Relaxed structures from a DFT study of the 180° domain wall on (11-20) in wurtzite Al0.667Sc0.333N

They can include metastable forms and reference structures, such as a clean host or a free molecule. Learned potentials proposed many of the starting structures, and made any amorphous part.

The alloy with the wall at one place (Al80N120Sc40), relaxed in r2SCAN+rVV10:
240
Lattice="9.9672 0 0 0 11.3094 0 -0.0132 2.7657 24.5365" pbc="T T T"
N 0.306 4.841 0.634
N 0.354 10.501 0.678
N 2.815 3.109 0.804
Al 2.227 4.921 0.823
Al 9.782 8.718 0.784
N 2.819 8.758 0.839
Al 2.278 10.571 0.825
Sc 7.339 10.627 0.848
Al 9.617 3.112 0.877
Sc 4.936 3.15 0.859
Al 7.216 4.978 0.87
N 5.289 5.153 0.851
Al 4.731 8.709 0.892
N 7.882 8.702 0.912
N 7.622 3.16 0.989
N 5.218 10.515 1.056
N 0.352 7.827 2.33
N 2.673 0.337 2.396
Sc 9.928 0.411 2.363
N 7.892 0.492 2.429
Al 2.259 2.265 2.427
Sc 9.9 5.799 2.441
Al 4.643 5.88 2.422
N 5.173 7.685 2.392
Al 2.238 7.808 2.388
Al 4.656 0.288 2.495
N 0.369 2.45 2.494
N 7.848 5.722 2.455
N 2.672 5.87 2.493
Sc 7.278 7.687 2.53
N 5.308 2.048 2.585
Al 7.212 2.206 2.571
N 5.333 4.829 3.856
Al 7.244 4.889 4.022
N 2.578 8.841 4.008
Al 4.729 3.044 4.068
N 2.825 3.081 4.071
Sc 4.721 8.819 4.055
Sc 9.887 8.776 4.144
Sc 7.315 10.745 4.1
Al 2.22 10.754 4.057
N 5.222 10.809 4.087
N 7.811 3.076 4.167
Al 9.723 3.106 4.178
Al 2.228 4.883 4.152
N 7.771 8.743 4.234
N 0.316 10.809 4.171
N 0.347 4.892 4.294
Sc 4.865 5.772 5.65
N 7.738 5.935 5.574
N 2.839 11.707 5.569
Al 4.728 11.714 5.641
Al 2.247 2.192 5.689
N 5.297 2.223 5.696
Al 7.219 2.17 5.747
N 5.333 7.755 5.692
Al 7.258 7.782 5.745
Al 9.718 11.647 5.746
N 0.352 2.162 5.758
N 2.778 5.694 5.761
Al 9.68 5.866 5.762
Sc 2.292 7.695 5.796
N 7.832 11.691 5.835
N 0.223 7.669 5.905
N 0.239 10.515 7.204
N 5.295 10.765 7.169
N 7.879 2.948 7.306
Al 4.704 3.083 7.294
Al 9.746 3.075 7.347
Sc 2.32 10.621 7.282
Al 7.223 10.695 7.303
N 2.776 3.072 7.352
N 5.344 4.835 7.378
Al 2.164 4.909 7.385
Sc 7.399 4.935 7.389
N 0.188 4.957 7.401
N 7.681 8.749 7.411
Al 9.648 8.694 7.4
Sc 4.942 8.755 7.42
N 2.869 8.646 7.517
N 5.357 2.244 8.82
Al 7.246 2.185 8.883
N 7.644 11.618 8.906
Sc 9.786 11.581 8.928
Al 2.205 2.22 8.996
N 0.33 2.308 8.987
N 2.649 5.877 8.997
Sc 4.773 5.93 9.019
Al 9.731 5.949 9.027
N 0.299 7.781 8.989
Al 2.203 7.758 9.03
Sc 4.807 11.618 8.983
N 2.664 11.668 9.045
N 7.823 6.012 9.11
Al 7.28 7.798 9.09
N 5.412 7.887 9.216
N 7.81 3.208 10.403
Al 9.719 3.217 10.548
N 0.365 10.417 10.538
Sc 4.774 3.096 10.585
N 2.669 3.158 10.602
N 0.248 5.044 10.634
Al 2.145 4.99 10.624
Al 7.295 5.03 10.636
Al 9.768 8.624 10.631
N 2.792 8.679 10.619
Sc 7.263 10.522 10.625
Al 2.268 10.571 10.567
N 5.421 5.006 10.699
N 7.909 8.566 10.662
Al 4.706 8.751 10.715
N 5.165 10.564 10.758
N 2.655 11.691 12.105
N 5.35 1.956 12.188
Sc 7.42 2.168 12.179
Al 2.161 2.26 12.211
N 0.2 2.369 12.24
N 2.681 5.871 12.236
N 0.329 7.721 12.241
Al 2.206 7.732 12.192
Al 7.292 7.747 12.239
Sc 0.009 11.54 12.222
N 7.93 11.527 12.238
Al 4.646 11.561 12.243
N 7.774 5.878 12.305
Al 9.7 5.908 12.269
Sc 4.776 6.007 12.344
N 5.419 7.984 12.279
N 2.866 8.631 13.679
N 2.748 3.083 13.811
Al 2.18 4.882 13.822
N 7.9 8.615 13.779
Al 9.809 8.639 13.834
Al 4.756 8.751 13.833
Sc 4.911 3.06 13.88
Al 9.638 3.217 13.891
N 0.238 4.996 13.86
Al 7.24 4.989 13.924
N 0.325 10.432 13.901
Sc 2.47 10.634 13.895
Sc 7.313 10.571 13.878
N 5.069 10.674 13.939
N 7.663 3.169 13.982
N 5.337 5.022 14.004
N 4.954 7.715 15.413
Al 2.844 2.229 15.545
N 2.306 5.698 15.528
N 0.06 7.722 15.548
Sc 2.724 7.665 15.489
Al 7.829 2.245 15.649
N 9.72 2.368 15.572
N 7.339 5.788 15.631
Al 0.391 5.851 15.567
Al 5.413 5.9 15.625
Sc 7.846 7.742 15.617
Sc 0.172 11.63 15.558
Al 5.367 11.651 15.61
N 2.237 11.785 15.598
N 4.802 2.12 15.7
N 7.387 11.666 15.681
N 2.26 3.214 17.022
Al 0.391 3.227 17.112
N 4.8 10.703 17.095
Al 5.383 3.158 17.171
N 7.295 3.15 17.22
Al 2.894 4.963 17.156
N 4.802 4.984 17.177
Al 7.887 4.958 17.203
N 9.781 5.033 17.177
Al 0.412 8.623 17.229
Sc 5.289 8.719 17.173
N 9.833 10.433 17.221
Sc 2.73 10.635 17.226
Al 7.91 10.623 17.231
N 2.311 8.605 17.286
N 7.374 8.811 17.372
N 4.786 2.319 18.72
N 7.528 11.712 18.726
Sc 2.717 2.246 18.796
Al 7.952 2.257 18.77
N 9.896 2.34 18.754
N 2.295 5.828 18.823
Al 0.398 5.871 18.796
Al 5.361 5.872 18.786
N 7.288 5.889 18.766
N 4.701 7.609 18.777
Al 2.832 7.682 18.832
N 9.825 7.724 18.848
Sc 5.338 11.671 18.81
Al 7.905 7.724 18.863
Sc 0.26 11.572 18.905
N 2.36 11.548 19.018
N 9.766 4.928 20.324
Al 7.884 4.963 20.34
Al 0.364 3.131 20.444
N 7.442 3.099 20.397
N 4.765 5.133 20.435
Al 0.418 8.702 20.44
N 2.355 8.736 20.371
Sc 7.789 10.548 20.435
Sc 5.341 3.134 20.486
Al 2.856 4.976 20.48
N 7.343 8.526 20.469
Sc 5.261 8.598 20.48
Al 2.878 10.586 20.528
N 4.808 10.603 20.538
N 2.273 3.166 20.602
N 9.844 10.51 20.617
N 7.372 5.904 21.915
Al 5.408 5.931 22.021
N 7.209 11.678 22.011
N 4.635 13.23 21.989
Al 7.893 13.425 21.995
N 9.836 13.402 22.041
N 2.297 5.724 22.133
Al 7.918 7.723 22.062
N 9.871 7.859 22.075
Al 0.411 11.498 22.137
N 2.308 11.498 22.142
Al 5.333 11.526 22.086
Al 2.786 13.364 22.054
Sc 0.234 5.801 22.162
Sc 2.753 7.736 22.168
N 4.81 7.689 22.263
N 7.154 2.891 23.515
N 4.915 4.946 23.55
Sc 5.045 2.898 23.71
Al 0.431 2.994 23.661
N 2.463 3.024 23.717
Sc 7.583 4.849 23.706
Al 2.919 4.901 23.684
N 7.313 8.512 23.667
Al 5.376 8.708 23.715
Al 0.389 8.762 23.681
Sc 7.722 10.543 23.663
Al 2.901 10.592 23.72
N 4.905 10.578 23.706
N 9.84 10.564 23.678
N 9.718 4.723 23.905
N 2.319 8.831 23.854
